Relaxed crystal structures

Ba3W2O9 (Cm), relaxed in r2SCAN:
{"group": "Cm", "cell": {"a": 9.975, "b": 5.744, "c": 7.73, "beta": 115.6}, "sites": [["Ba", "2a", 0, 0, 0], ["Ba", "2a", 0.2101, 0, 0.6358], ["Ba", "2a", 0.7859, 0, 0.3641], ["W", "2a", 0.3922, 0, 0.1839], ["W", "2a", 0.6044, 0, 0.8156], ["O", "2a", 0.5201, 0, 0.0061], ["O", "4b", 0.2575, 0.2409, -0.0033], ["O", "2a", 0.2816, 0, 0.3163], ["O", "2a", 0.7244, 0, 0.691], ["O", "4b", 0.0182, 0.2629, 0.3107], ["O", "4b", 0.9847, 0.2621, 0.6851]]}

Y2Zr3O9 (P1), relaxed in r2SCAN:
{"group": "P1", "cell": {"a": 6.386, "b": 6.356, "c": 5.258, "alpha": 64.07, "beta": 65.4, "gamma": 78.51}, "sites": [["Y", "1a", 0.5, 0.5, 0.25], ["Y", "1a", 0.9106, 0.3282, 0.6012], ["Zr", "1a", 0.3411, 0.1016, 0.0635], ["Zr", "1a", 0.6728, 0.9024, 0.4978], ["Zr", "1a", 0.1032, 0.6715, 0.8272], ["O", "1a", 0.3514, 0.8449, 0.8993], ["O", "1a", 0.6393, 0.164, 0.1015], ["O", "1a", 0.1785, 0.3635, 0.7449], ["O", "1a", 0.8572, 0.6801, 0.234], ["O", "1a", 0.0165, -0.0087, 0.4643], ["O", "1a", 0.4102, 0.7822, 0.4277], ["O", "1a", 0.607, 0.2044, 0.6045], ["O", "1a", 0.2325, 0.3997, 0.1653], ["O", "1a", 0.7874, 0.6116, 0.8024]]}

Sc2Zr3O9 (P-1), relaxed in r2SCAN:
{"group": "P-1", "cell": {"a": 6.206, "b": 6.262, "c": 9.435, "alpha": 70.19, "beta": 77.69, "gamma": 100.38}, "sites": [["Zr", "1a", 0, 0, 0], ["Zr", "1f", 0.5, 0, 0.5], ["Sc", "2i", 0.5325, 0.2335, 0.0949], ["Sc", "2i", 0.9954, 0.7946, 0.4239], ["Zr", "2i", 0.9941, 0.4464, 0.2034], ["Zr", "2i", 0.4988, 0.6227, 0.2998], ["O", "2i", 0.6375, 0.8655, 0.058], ["O", "2i", 0.0958, 0.7243, 0.9529], ["O", "2i", 0.0729, 0.2416, 0.7747], ["O", "2i", 0.1099, 0.8857, 0.6023], ["O", "2i", 0.6317, 0.0552, 0.687], ["O", "2i", 0.6769, 0.5488, 0.8811], ["O", "2i", 0.6341, 0.3559, 0.2654], ["O", "2i", 0.1458, 0.514, 0.3769], ["O", "2i", 0.6105, 0.7092, 0.4692]]}

Y2Zr3O9 (P1), relaxed in r2SCAN:
{"group": "P1", "cell": {"a": 6.344, "b": 6.302, "c": 9.876, "alpha": 69.94, "beta": 77.16, "gamma": 98.34}, "sites": [["Zr", "1a", 0, 0, 0], ["Zr", "1a", 0.4846, 0.0004, 0.477], ["Zr", "1a", 0.5404, 0.2247, 0.0907], ["Zr", "1a", 0.4709, 0.7743, 0.9035], ["Zr", "1a", 0.9707, 0.7864, 0.4257], ["Zr", "1a", 0.0159, 0.2086, 0.5833], ["Y", "1a", 0.9933, 0.4335, 0.2065], ["Y", "1a", 0.0186, 0.5692, 0.7948], ["Y", "1a", 0.4971, 0.6088, 0.2943], ["Y", "1a", 0.5022, 0.3828, 0.7069], ["O", "1a", 0.6483, 0.8866, 0.046], ["O", "1a", 0.343, 0.1181, 0.9685], ["O", "1a", 0.1128, 0.731, 0.9558], ["O", "1a", 0.8949, 0.2731, 0.0426], ["O", "1a", 0.0971, 0.2377, 0.7751], ["O", "1a", 0.9243, 0.772, 0.2231], ["O", "1a", 0.1161, 0.898, 0.5788], ["O", "1a", 0.8698, 0.0985, 0.4255], ["O", "1a", 0.6843, 0.0565, 0.727], ["O", "1a", 0.3447, 0.9441, 0.3069], ["O", "1a", 0.657, 0.531, 0.8858], ["O", "1a", 0.3491, 0.4637, 0.1181], ["O", "1a", 0.6244, 0.309, 0.2684], ["O", "1a", 0.389, 0.7009, 0.7239], ["O", "1a", 0.1289, 0.5007, 0.3883], ["O", "1a", 0.8718, 0.498, 0.617], ["O", "1a", 0.6135, 0.7129, 0.466], ["O", "1a", 0.3938, 0.2685, 0.5339]]}

Y2Zr3O9 (P1), relaxed in r2SCAN:
{"group": "P1", "cell": {"a": 6.343, "b": 6.385, "c": 9.725, "alpha": 70.52, "beta": 78, "gamma": 100}, "sites": [["Zr", "1a", 0, 0, 0], ["Y", "1a", 0.5057, 0.003, 0.4985], ["Zr", "1a", 0.5321, 0.2343, 0.0982], ["Zr", "1a", 0.4692, 0.7801, 0.9014], ["Zr", "1a", 0.9834, 0.7869, 0.4292], ["Zr", "1a", 0.0228, 0.2158, 0.575], ["Y", "1a", 0.9931, 0.4464, 0.2011], ["Zr", "1a", 0.01, 0.5546, 0.798], ["Y", "1a", 0.5019, 0.6206, 0.2983], ["Y", "1a", 0.5016, 0.3814, 0.7056], ["O", "1a", 0.6586, 0.8748, 0.0356], ["O", "1a", 0.3554, 0.11, 0.9634], ["O", "1a", 0.1033, 0.7357, 0.9478], ["O", "1a", 0.891, 0.2808, 0.0336], ["O", "1a", 0.0862, 0.2439, 0.7798], ["O", "1a", 0.9268, 0.7869, 0.2214], ["O", "1a", 0.087, 0.8792, 0.6093], ["O", "1a", 0.9129, 0.1105, 0.4064], ["O", "1a", 0.6509, 0.0531, 0.6995], ["O", "1a", 0.3541, 0.9493, 0.301], ["O", "1a", 0.6741, 0.5507, 0.8771], ["O", "1a", 0.3448, 0.4651, 0.1082], ["O", "1a", 0.632, 0.3367, 0.2636], ["O", "1a", 0.3545, 0.6558, 0.743], ["O", "1a", 0.1255, 0.518, 0.3831], ["O", "1a", 0.8822, 0.4838, 0.6273], ["O", "1a", 0.6345, 0.7023, 0.4776], ["O", "1a", 0.3683, 0.2903, 0.5293]]}

Y2Zr3O9 (P1), relaxed in HSE06:
{"group": "P1", "cell": {"a": 6.413, "b": 6.277, "c": 9.678, "alpha": 71.46, "beta": 77.32, "gamma": 99.06}, "sites": [["Zr", "1a", 0, 0, 0], ["Y", "1a", 0.5051, -0.0053, 0.5001], ["Y", "1a", 0.5334, 0.2167, 0.0973], ["Y", "1a", 0.4631, 0.7809, 0.9041], ["Zr", "1a", 0.9964, 0.7923, 0.423], ["Zr", "1a", 0.0067, 0.1986, 0.5824], ["Y", "1a", 0.9941, 0.4447, 0.2016], ["Zr", "1a", -0.0002, 0.548, 0.8013], ["Zr", "1a", 0.4739, 0.6034, 0.3011], ["Zr", "1a", 0.5231, 0.3863, 0.6945], ["O", "1a", 0.6464, 0.8669, 0.0797], ["O", "1a", 0.3596, 0.1317, 0.9216], ["O", "1a", 0.0812, 0.7289, 0.9412], ["O", "1a", 0.9127, 0.2849, 0.0379], ["O", "1a", 0.0182, 0.2208, 0.7885], ["O", "1a", 0.0041, 0.809, 0.2072], ["O", "1a", 0.0837, 0.8772, 0.6118], ["O", "1a", 0.9076, 0.1, 0.4056], ["O", "1a", 0.6542, 0.0733, 0.6817], ["O", "1a", 0.3492, 0.919, 0.3252], ["O", "1a", 0.6724, 0.53, 0.8684], ["O", "1a", 0.3462, 0.4807, 0.1279], ["O", "1a", 0.6278, 0.3509, 0.2816], ["O", "1a", 0.3559, 0.6287, 0.7272], ["O", "1a", 0.1369, 0.4966, 0.3917], ["O", "1a", 0.8653, 0.4943, 0.6171], ["O", "1a", 0.6399, 0.6908, 0.4504], ["O", "1a", 0.3601, 0.2839, 0.5561]]}

Lu2Zr3O9 (P1), relaxed in r2SCAN:
{"group": "P1", "cell": {"a": 6.369, "b": 6.27, "c": 9.617, "alpha": 71.36, "beta": 77.56, "gamma": 99.4}, "sites": [["Zr", "1a", 0, 0, 0], ["Lu", "1a", 0.5086, -0.0017, 0.4966], ["Lu", "1a", 0.5354, 0.2214, 0.0964], ["Lu", "1a", 0.4626, 0.7794, 0.904], ["Zr", "1a", 0.9954, 0.7929, 0.4219], ["Zr", "1a", 0.006, 0.1991, 0.5803], ["Lu", "1a", 0.9966, 0.4452, 0.1997], ["Zr", "1a", 0.0007, 0.5503, 0.8013], ["Zr", "1a", 0.4804, 0.6068, 0.2973], ["Zr", "1a", 0.5156, 0.3844, 0.6961], ["O", "1a", 0.6435, 0.8703, 0.0724], ["O", "1a", 0.3622, 0.1303, 0.9267], ["O", "1a", 0.0873, 0.7288, 0.9419], ["O", "1a", 0.9106, 0.283, 0.0405], ["O", "1a", 0.0338, 0.228, 0.7846], ["O", "1a", -0.0133, 0.7943, 0.2102], ["O", "1a", 0.0848, 0.8779, 0.6105], ["O", "1a", 0.9064, 0.1046, 0.4005], ["O", "1a", 0.6534, 0.0653, 0.6832], ["O", "1a", 0.3499, 0.9301, 0.3201], ["O", "1a", 0.6728, 0.5357, 0.8709], ["O", "1a", 0.3437, 0.4753, 0.125], ["O", "1a", 0.6325, 0.353, 0.2783], ["O", "1a", 0.3591, 0.6346, 0.7266], ["O", "1a", 0.1399, 0.5006, 0.3891], ["O", "1a", 0.8607, 0.4911, 0.6172], ["O", "1a", 0.6335, 0.697, 0.4521], ["O", "1a", 0.366, 0.2812, 0.551]]}

Ac2Zr3O9 (P-3c1), relaxed in r2SCAN:
{"group": "P-3c1", "cell": {"a": 5.873, "c": 14.203}, "sites": [["Ac", "4d", "1/3", "2/3", 0.9154], ["Zr", "2b", 0, 0, 0], ["Zr", "4d", "1/3", "2/3", 0.671], ["O", "6f", 0.533, 0, 0.25], ["O", "12g", 0.8929, 0.6483, 0.9269]]}

Lu2Zr3O9 (P-1), relaxed in r2SCAN:
{"group": "P-1", "cell": {"a": 6.311, "b": 6.289, "c": 9.674, "alpha": 69.73, "beta": 77.62, "gamma": 99.43}, "sites": [["Zr", "2i", 0.746, 0.801, 0.6219], ["Zr", "2i", 0.2966, 0.0068, 0.7508], ["Zr", "2i", 0.7473, 0.2359, 0.8564], ["Lu", "2i", 0.7486, 0.585, 0.0642], ["Lu", "2i", 0.7687, 0.4135, 0.4406], ["O", "2i", 0.6216, 0.8865, 0.067], ["O", "2i", 0.1159, 0.7257, 0.9603], ["O", "2i", 0.0863, 0.2475, 0.7797], ["O", "2i", 0.096, 0.9116, 0.606], ["O", "2i", 0.6595, 0.0655, 0.7035], ["O", "2i", 0.6677, 0.5419, 0.8663], ["O", "2i", 0.6161, 0.2948, 0.2833], ["O", "2i", 0.1449, 0.4929, 0.3765], ["O", "2i", 0.6037, 0.7154, 0.4614]]}

Y2Zr3O9 (P-1), relaxed in r2SCAN:
{"group": "P-1", "cell": {"a": 6.376, "b": 6.349, "c": 9.741, "alpha": 69.16, "beta": 77.68, "gamma": 99.39}, "sites": [["Zr", "2i", 0.7468, 0.8019, 0.6215], ["Zr", "2i", 0.2971, 0.0064, 0.7508], ["Zr", "2i", 0.7472, 0.2358, 0.8556], ["Y", "2i", 0.7481, 0.5879, 0.0629], ["Y", "2i", 0.7672, 0.4083, 0.4437], ["O", "2i", 0.6169, 0.8889, 0.0712], ["O", "2i", 0.1215, 0.7254, 0.9609], ["O", "2i", 0.0814, 0.2394, 0.783], ["O", "2i", 0.0921, 0.9134, 0.608], ["O", "2i", 0.6614, 0.0675, 0.7009], ["O", "2i", 0.6643, 0.5391, 0.8644], ["O", "2i", 0.6133, 0.2876, 0.2857], ["O", "2i", 0.1444, 0.491, 0.3748], ["O", "2i", 0.6081, 0.7168, 0.4614]]}
